Relaxed point defects in Ba3BeO4 (R-3c)

Each is one defect in a periodic cell, named by the atoms that it adds and removes. Nearby atoms may have rearranged, and its site needn't be the most stable one. Unless it was free, the lattice is the bulk crystal's, which may come from another functional.

F in place of one O atom (Ba24Be8FO31, charge +1), loosely relaxed in r2SCAN:
64
Lattice="0 8.8826 5.4917 7.6925 -4.4413 5.4917 7.6925 4.4413 -5.4917" pbc="T T T"
Ba 9.22 1.735 -1.38
O 6.903 3.086 -1.392
Be 7.694 4.44 -1.388
O 9.262 4.432 -1.394
Ba 4.584 4.469 -1.379
O 6.917 5.802 -1.39
Ba 9.271 7.117 -1.379
Ba 9.982 -0.462 1.342
O 12.367 0.865 1.316
O 2.257 2.181 1.315
Ba 2.3 4.913 1.342
Ba 10.794 8.875 1.341
O 8.453 10.278 1.315
Ba 2.352 -0.527 1.393
O 4.619 0.842 1.399
Be 3.831 2.197 1.363
Ba 6.952 2.215 1.367
O 10.002 2.218 1.359
Be 11.567 2.22 1.361
Ba 14.667 2.298 1.395
O 4.61 3.554 1.363
O 12.346 3.581 1.398
Ba 9.987 4.918 1.37
Ba 6.137 6.194 1.373
O 8.465 7.553 1.361
O 6.112 8.901 1.401
Be 7.681 8.907 1.362
Ba 6.056 11.552 1.395
O 7.692 4.441 2.739
Ba 9.328 -2.672 4.088
Ba 4.59 0.008 4.14
Be 7.705 -0.027 4.121
O 9.273 -0.021 4.082
O 6.92 1.327 4.122
Ba 9.25 2.688 4.113
Ba 5.395 3.968 4.114
Ba 13.088 3.97 4.14
O 3.038 5.303 4.084
O 10.774 5.329 4.121
Ba 0.716 6.584 4.09
Be 3.818 6.662 4.122
O 5.382 6.666 4.124
Ba 8.432 6.666 4.111
Be 11.554 6.685 4.12
O 10.764 8.04 4.082
Ba 5.401 9.345 4.138
Ba 13.036 9.41 4.086
O 6.932 -1.397 4.168
O 13.128 6.702 4.168
O 3.019 8.018 4.167
O 3.846 2.22 5.487
O 11.539 2.22 5.49
O 7.691 8.883 5.484
Ba 6.113 1.768 6.865
O 8.469 3.078 6.875
O 6.125 4.449 6.875
Be 7.693 4.441 6.871
Ba 10.799 4.413 6.864
O 8.483 5.795 6.874
Ba 6.16 7.145 6.863
O 7.695 0.002 8.233
O 3.844 6.662 8.234
O 11.538 6.659 8.234
F 7.694 4.439 10.977

F in place of one O atom (Ba24Be8FO31, charge -1), loosely relaxed in r2SCAN:
64
Lattice="0 8.8826 5.4917 7.6925 -4.4413 5.4917 7.6925 4.4413 -5.4917" pbc="T T T"
F 7.691 4.445 -5.48
O 3.845 2.224 -2.732
O 11.541 2.22 -2.73
O 7.688 8.882 -2.735
Ba 4.571 4.466 -1.377
Ba 9.263 7.154 -1.352
Ba 9.256 1.743 -1.337
O 6.893 3.091 -1.301
Be 7.687 4.447 -1.349
O 9.262 4.428 -1.343
O 6.921 5.823 -1.289
O 7.696 -0.001 0.012
O 3.848 6.663 0.011
O 11.541 6.656 0.015
O 12.366 0.852 1.313
Ba 2.307 -0.551 1.423
Ba 9.979 -0.502 1.37
O 4.615 0.843 1.42
O 2.239 2.171 1.377
Be 3.817 2.198 1.392
Ba 6.951 2.207 1.404
O 10.001 2.205 1.386
Be 11.57 2.211 1.368
Ba 14.698 2.266 1.434
O 4.595 3.558 1.417
O 12.35 3.572 1.409
Ba 2.26 4.918 1.352
Ba 9.981 4.907 1.374
Ba 6.128 6.18 1.399
O 8.471 7.56 1.382
Be 7.676 8.914 1.387
Ba 10.808 8.88 1.384
O 8.444 10.287 1.351
Ba 6.035 11.581 1.392
O 6.106 8.896 1.459
O 7.698 4.441 2.759
Ba 9.349 -2.693 4.121
Ba 4.577 0.003 4.13
Be 7.71 -0.033 4.13
O 9.28 -0.013 4.058
O 6.917 1.321 4.134
Ba 9.27 2.698 4.12
Ba 5.403 3.967 4.143
O 3.036 5.312 4.107
O 10.791 5.324 4.099
Ba 0.687 6.621 4.088
Be 3.814 6.674 4.149
O 5.383 6.676 4.131
Ba 8.435 6.681 4.109
Be 11.569 6.685 4.125
O 13.146 6.711 4.138
O 10.775 8.042 4.097
Ba 5.409 9.384 4.147
Ba 13.078 9.431 4.091
O 6.94 -1.406 4.168
Ba 13.118 3.963 4.158
O 3.019 8.032 4.204
O 8.462 3.062 6.806
O 8.492 5.791 6.816
Ba 6.127 1.726 6.87
Be 7.695 4.437 6.866
Ba 10.818 4.421 6.894
O 6.121 4.451 6.859
Ba 6.13 7.136 6.861

F in place of one O atom (Ba24Be8FO31, atomic moments summing to 0.4 μB), loosely relaxed in r2SCAN:
64
Lattice="0 8.8826 5.4917 7.6925 -4.4413 5.4917 7.6925 4.4413 -5.4917" pbc="T T T"
Ba 9.241 1.741 -1.366
Be 7.689 4.444 -1.376
O 9.261 4.43 -1.364
Ba 4.58 4.456 -1.388
Ba 9.262 7.14 -1.374
O 6.897 3.087 -1.349
O 6.916 5.813 -1.341
O 12.368 0.86 1.309
O 2.248 2.177 1.334
Ba 2.27 4.911 1.343
O 8.448 10.283 1.326
Ba 2.322 -0.538 1.401
Ba 9.984 -0.484 1.351
O 4.616 0.842 1.403
Be 3.823 2.197 1.367
Ba 6.951 2.22 1.376
O 10.002 2.208 1.365
Be 11.569 2.216 1.358
Ba 14.685 2.279 1.406
O 4.599 3.556 1.375
O 12.347 3.577 1.402
Ba 9.983 4.909 1.368
Ba 6.141 6.184 1.379
O 8.47 7.559 1.365
O 6.109 8.901 1.421
Be 7.679 8.911 1.366
Ba 10.804 8.879 1.353
Ba 6.052 11.575 1.389
O 11.537 -2.218 2.741
O 7.697 4.439 2.742
Ba 9.327 -2.692 4.087
Ba 4.583 -0.001 4.127
Be 7.706 -0.031 4.118
O 9.275 -0.016 4.06
O 6.917 1.322 4.118
Ba 9.252 2.695 4.101
Ba 5.402 3.966 4.115
Ba 13.106 3.971 4.135
O 3.038 5.308 4.08
O 10.785 5.325 4.108
Ba 0.694 6.612 4.077
Be 3.816 6.669 4.126
O 5.383 6.673 4.117
Ba 8.434 6.667 4.103
Be 11.563 6.684 4.116
O 13.138 6.705 4.149
O 10.771 8.039 4.079
Ba 5.4 9.365 4.129
Ba 13.065 9.418 4.079
O 6.934 -1.403 4.16
O 3.015 8.024 4.174
F 7.691 -4.438 5.491
O 3.848 2.216 5.49
O 11.539 2.221 5.485
O 7.696 8.883 5.487
O 8.467 3.069 6.822
O 6.123 4.449 6.847
O 8.488 5.796 6.831
Ba 6.126 1.742 6.858
Be 7.695 4.439 6.862
Ba 10.806 4.43 6.87
Ba 6.144 7.139 6.856
O 7.688 -0.001 8.231
O 3.845 6.661 8.234

F in place of one O atom (Ba24Be8FO31, charge +1), relaxed in HSE06:
64
Lattice="0 8.8826 5.4917 7.6925 -4.4413 5.4917 7.6925 4.4413 -5.4917" pbc="T T T"
Ba 9.219 1.753 -1.381
O 6.904 3.088 -1.394
Be 7.693 4.441 -1.393
O 9.26 4.433 -1.394
Ba 4.605 4.471 -1.381
O 6.913 5.799 -1.398
Ba 9.259 7.097 -1.381
O 7.693 0.001 0
Ba 9.995 -0.445 1.341
O 12.364 0.867 1.316
O 2.26 2.183 1.314
Ba 2.314 4.896 1.34
Ba 10.777 8.878 1.346
O 8.451 10.275 1.316
Ba 2.369 -0.521 1.402
O 4.623 0.846 1.395
Be 3.832 2.198 1.359
Ba 6.937 2.225 1.373
O 10.001 2.219 1.361
Be 11.564 2.219 1.359
Ba 14.646 2.304 1.39
O 4.611 3.552 1.36
O 12.34 3.58 1.393
Ba 9.991 4.899 1.372
Ba 6.146 6.2 1.371
O 8.464 7.553 1.362
O 6.115 8.899 1.394
Be 7.682 8.905 1.36
Ba 6.055 11.54 1.397
O 3.849 -2.22 2.746
O 11.536 -2.218 2.743
O 7.698 4.436 2.739
Ba 9.318 -2.647 4.085
Ba 4.609 0.005 4.144
Be 7.704 -0.025 4.122
O 9.271 -0.015 4.086
O 6.92 1.326 4.119
Ba 9.238 2.678 4.11
Ba 5.4 3.981 4.108
Ba 13.069 3.983 4.14
O 3.044 5.302 4.089
O 10.777 5.328 4.118
Ba 0.736 6.572 4.087
Be 3.818 6.665 4.124
O 5.38 6.666 4.122
Ba 8.451 6.656 4.113
Be 11.553 6.684 4.123
O 10.764 8.038 4.089
Ba 5.394 9.331 4.141
Ba 13.02 9.404 4.09
O 6.931 -1.393 4.167
O 13.124 6.7 4.166
O 3.018 8.018 4.165
O 3.847 2.217 5.491
O 11.535 2.219 5.484
Ba 6.121 1.778 6.862
O 8.468 3.083 6.876
O 6.124 4.447 6.879
Be 7.691 4.443 6.874
Ba 10.783 4.418 6.858
O 8.482 5.794 6.877
Ba 6.169 7.125 6.87
O 7.69 0.002 8.23
F 7.692 4.44 10.978

F in place of one O atom (Ba24Be8FO31, atomic moments summing to 0.4 μB), relaxed in HSE06:
64
Lattice="0 8.8826 5.4917 7.6925 -4.4413 5.4917 7.6925 4.4413 -5.4917" pbc="T T T"
F 7.693 4.44 -5.217
Ba 9.235 1.74 -1.366
O 6.9 3.087 -1.374
Be 7.689 4.44 -1.378
O 9.256 4.436 -1.372
Ba 4.579 4.451 -1.369
O 6.914 5.802 -1.373
Ba 9.256 7.132 -1.369
O 9.993 2.211 1.328
O 4.607 3.563 1.328
O 8.472 7.552 1.326
Ba 2.375 -0.518 1.426
Ba 9.979 -0.476 1.358
O 4.623 0.858 1.39
O 12.354 0.859 1.356
O 2.258 2.192 1.368
Be 3.828 2.211 1.359
Ba 6.939 2.228 1.361
Be 11.554 2.209 1.356
Ba 14.646 2.312 1.422
O 12.329 3.572 1.389
Ba 2.289 4.919 1.361
Ba 9.991 4.897 1.366
Ba 6.148 6.205 1.364
O 6.125 8.89 1.393
Be 7.694 8.905 1.359
Ba 10.8 8.881 1.357
O 8.462 10.274 1.367
Ba 6.051 11.527 1.428
O 7.69 4.442 2.715
O 9.265 -0.01 4.04
O 3.05 5.308 4.046
O 10.768 8.027 4.041
Ba 9.295 -2.717 4.108
Ba 4.609 0 4.15
Be 7.705 -0.025 4.111
O 6.907 1.321 4.084
Ba 9.228 2.69 4.103
Ba 5.407 3.99 4.108
O 10.79 5.323 4.083
Ba 0.691 6.641 4.104
Ba 8.447 6.647 4.107
Be 3.818 6.665 4.114
O 5.383 6.681 4.086
Be 11.56 6.683 4.109
Ba 5.391 9.333 4.146
Ba 13.099 9.403 4.105
O 6.931 -1.389 4.2
Ba 13.082 3.987 4.151
O 13.129 6.693 4.197
O 3.027 8.019 4.204
O 3.851 2.223 5.48
O 11.537 2.22 5.481
O 7.689 8.881 5.479
O 8.462 3.048 6.741
O 6.101 4.467 6.749
O 8.51 5.8 6.736
Ba 6.134 1.802 6.866
Be 7.691 4.439 6.908
Ba 10.755 4.408 6.863
Ba 6.187 7.104 6.864
O 7.679 0.023 8.229
O 11.526 6.638 8.23
O 3.871 6.659 8.236

F in place of one O atom (Ba24Be8FO31, charge -1), relaxed in HSE06:
64
Lattice="0 8.8826 5.4917 7.6925 -4.4413 5.4917 7.6925 4.4413 -5.4917" pbc="T T T"
F 7.696 4.44 -5.482
O 3.846 2.22 -2.734
O 11.536 2.222 -2.734
O 7.697 8.881 -2.735
Ba 4.593 4.462 -1.369
Ba 9.224 1.758 -1.335
O 6.882 3.097 -1.265
Be 7.684 4.449 -1.338
O 9.259 4.42 -1.32
O 6.931 5.831 -1.261
Ba 9.251 7.135 -1.345
O 7.693 0 0.012
O 3.846 6.661 0.014
O 11.538 6.661 0.009
O 12.367 0.843 1.3
Ba 2.321 -0.534 1.423
Ba 9.985 -0.479 1.366
O 4.605 0.852 1.434
O 2.228 2.168 1.392
Be 3.805 2.203 1.4
Ba 6.92 2.219 1.401
O 10.012 2.2 1.377
Be 11.578 2.203 1.361
Ba 14.687 2.273 1.416
O 4.576 3.564 1.448
O 12.356 3.564 1.391
Ba 2.276 4.911 1.361
Ba 9.997 4.886 1.375
Ba 6.144 6.203 1.401
O 8.476 7.575 1.404
Be 7.677 8.924 1.397
Ba 10.783 8.88 1.38
O 8.442 10.299 1.373
Ba 6.036 11.575 1.391
O 6.11 8.897 1.475
O 7.692 4.442 2.759
O 9.281 -0.014 4.047
Ba 9.349 -2.687 4.127
O 6.944 -1.413 4.143
Ba 4.603 0.003 4.132
Be 7.712 -0.04 4.121
O 6.912 1.308 4.115
Ba 9.245 2.675 4.112
Ba 5.386 3.992 4.142
O 3.027 5.321 4.128
O 10.805 5.322 4.072
Ba 0.696 6.607 4.095
O 5.373 6.677 4.142
Ba 8.46 6.669 4.111
Be 11.581 6.681 4.118
O 13.158 6.713 4.125
O 10.781 8.032 4.087
Ba 13.069 9.417 4.091
Ba 13.108 3.973 4.153
Be 3.807 6.68 4.158
O 3.018 8.039 4.219
Ba 5.401 9.358 4.152
O 8.459 3.053 6.777
O 6.125 4.461 6.837
O 8.503 5.782 6.779
Ba 6.157 7.122 6.85
Ba 6.14 1.751 6.866
Be 7.699 4.432 6.854
Ba 10.803 4.421 6.889
